Relaxed structures: Pm-3m ScPt(110) on Pm-3m HfRu(110)

1 cell of ScPt(110) on 1 of HfRu(110), with [001] along [001]; the film is strained by −1.9% and −1.9% in the plane and +2.1% along its normal. The learned potential PET-MAD placed the film on the substrate, for up to three pairs of terminations. DFT then relaxed up to 6 Å on each side of the interface, with the rest of the substrate held and the rest of the film rigid, and the same atoms of each slab alone.

The strained slab of Pm-3m ScPt(110) alone (5 Pt and 5 Sc atoms), relaxed in r2SCAN+rVV10:
10
Lattice="3.2194 0 0 0 4.553 0 0 0 23.04" pbc="T T F"
Sc 3.212 2.404 6.737
Pt 1.602 0.128 7.038
Pt 1.601 2.405 9.104
Sc 3.211 0.128 9.189
Pt 1.602 0.128 11.522
Sc 3.212 2.404 11.522
Sc 3.212 0.116 13.844
Pt 1.599 2.393 13.903
Pt 1.602 0.115 15.973
Sc 3.215 2.393 16.263
